Relaxed crystal structures

NdPdSb2 (P4/nmm), relaxed in r2SCAN:
{"group": "P4/nmm", "origin": 2, "cell": {"a": 4.477, "c": 9.961}, "sites": [["Nd", "2c", 0.25, 0.25, 0.2491], ["Pd", "2a", 0.75, 0.25, 0], ["Sb", "2b", 0.75, 0.25, 0.5], ["Sb", "2c", 0.25, 0.25, 0.851]]}

MgNiPdSb (P4/nmm), relaxed in r2SCAN:
{"group": "P4/nmm", "origin": 2, "cell": {"a": 4.403, "c": 6.488}, "sites": [["Mg", "2c", 0.25, 0.25, 0.2523], ["Pd", "2a", 0.75, 0.25, 0], ["Ni", "2b", 0.75, 0.25, 0.5], ["Sb", "2c", 0.25, 0.25, 0.7225]]}

YRhPdSb (P4/nmm), relaxed in r2SCAN:
{"group": "P4/nmm", "origin": 2, "cell": {"a": 4.558, "c": 7.263}, "sites": [["Y", "2c", 0.25, 0.25, 0.2527], ["Pd", "2a", 0.75, 0.25, 0], ["Rh", "2b", 0.75, 0.25, 0.5], ["Sb", "2c", 0.25, 0.25, 0.7404]]}

LiRhPdSb (P4/nmm), relaxed in r2SCAN:
{"group": "P4/nmm", "origin": 2, "cell": {"a": 4.155, "c": 7.031}, "sites": [["Li", "2c", 0.25, 0.25, 0.2524], ["Pd", "2a", 0.75, 0.25, 0], ["Rh", "2b", 0.75, 0.25, 0.5], ["Sb", "2c", 0.25, 0.25, 0.7359]]}

LiNiPdSb (P4/nmm), relaxed in r2SCAN:
{"group": "P4/nmm", "origin": 2, "cell": {"a": 4.31, "c": 6.224}, "sites": [["Li", "2c", 0.25, 0.25, 0.2545], ["Pd", "2a", 0.75, 0.25, 0], ["Ni", "2b", 0.75, 0.25, 0.5], ["Sb", "2c", 0.25, 0.25, 0.7231]]}

LiNiPdSb (P4/nmm), relaxed in PBEsol:
{"group": "P4/nmm", "origin": 2, "cell": {"a": 4.286, "c": 6.158}, "sites": [["Li", "2c", 0.25, 0.25, 0.2553], ["Pd", "2a", 0.75, 0.25, 0], ["Ni", "2b", 0.75, 0.25, 0.5], ["Sb", "2c", 0.25, 0.25, 0.7246]]}

NaRhPdSb (P4/nmm), relaxed in PBEsol:
{"group": "P4/nmm", "origin": 2, "cell": {"a": 4.288, "c": 7.111}, "sites": [["Na", "2c", 0.25, 0.25, 0.2445], ["Pd", "2a", 0.75, 0.25, 0], ["Rh", "2b", 0.75, 0.25, 0.5], ["Sb", "2c", 0.25, 0.25, 0.7314]]}

LiRhCuSb (P4/nmm), relaxed in PBEsol:
{"group": "P4/nmm", "origin": 2, "cell": {"a": 4.316, "c": 6.181}, "sites": [["Li", "2c", 0.25, 0.25, 0.2453], ["Cu", "2a", 0.75, 0.25, 0], ["Rh", "2b", 0.75, 0.25, 0.5], ["Sb", "2c", 0.25, 0.25, 0.7493]]}

LiRuPdSb (P4/nmm), relaxed in r2SCAN:
{"group": "P4/nmm", "origin": 2, "cell": {"a": 4.434, "c": 6.109}, "sites": [["Li", "2c", 0.25, 0.25, 0.2448], ["Pd", "2a", 0.75, 0.25, 0], ["Ru", "2b", 0.75, 0.25, 0.5], ["Sb", "2c", 0.25, 0.25, 0.7282]]}

MgRuPdSb (P4/nmm), relaxed in r2SCAN:
{"group": "P4/nmm", "origin": 2, "cell": {"a": 4.4, "c": 6.679}, "sites": [["Mg", "2c", 0.25, 0.25, 0.249], ["Pd", "2a", 0.75, 0.25, 0], ["Ru", "2b", 0.75, 0.25, 0.5], ["Sb", "2c", 0.25, 0.25, 0.7292]]}

LiNiRhSb (P4/nmm), relaxed in PBEsol:
{"group": "P4/nmm", "origin": 2, "cell": {"a": 4.307, "c": 5.851}, "sites": [["Li", "2c", 0.25, 0.25, 0.2556], ["Rh", "2a", 0.75, 0.25, 0], ["Ni", "2b", 0.75, 0.25, 0.5], ["Sb", "2c", 0.25, 0.25, 0.7348]]}

LiNiRhSb (P4/nmm), relaxed in r2SCAN:
{"group": "P4/nmm", "origin": 2, "cell": {"a": 4.341, "c": 5.854}, "sites": [["Li", "2c", 0.25, 0.25, 0.2529], ["Rh", "2a", 0.75, 0.25, 0], ["Ni", "2b", 0.75, 0.25, 0.5], ["Sb", "2c", 0.25, 0.25, 0.7347]]}

LiNiPtSb (P4/nmm), relaxed in PBEsol:
{"group": "P4/nmm", "origin": 2, "cell": {"a": 4.093, "c": 6.793}, "sites": [["Li", "2c", 0.25, 0.25, 0.256], ["Pt", "2a", 0.75, 0.25, 0], ["Ni", "2b", 0.75, 0.25, 0.5], ["Sb", "2c", 0.25, 0.25, 0.7216]]}

LiPdPtSb (P4/nmm), relaxed in r2SCAN:
{"group": "P4/nmm", "origin": 2, "cell": {"a": 4.562, "c": 6.102}, "sites": [["Li", "2c", 0.25, 0.25, 0.2485], ["Pt", "2a", 0.75, 0.25, 0], ["Pd", "2b", 0.75, 0.25, 0.5], ["Sb", "2c", 0.25, 0.25, 0.7522]]}

MgRhPdSb (P4/nmm), relaxed in r2SCAN:
{"group": "P4/nmm", "origin": 2, "cell": {"a": 4.415, "c": 6.747}, "sites": [["Mg", "2c", 0.25, 0.25, 0.2516], ["Pd", "2a", 0.75, 0.25, 0], ["Rh", "2b", 0.75, 0.25, 0.5], ["Sb", "2c", 0.25, 0.25, 0.7384]]}
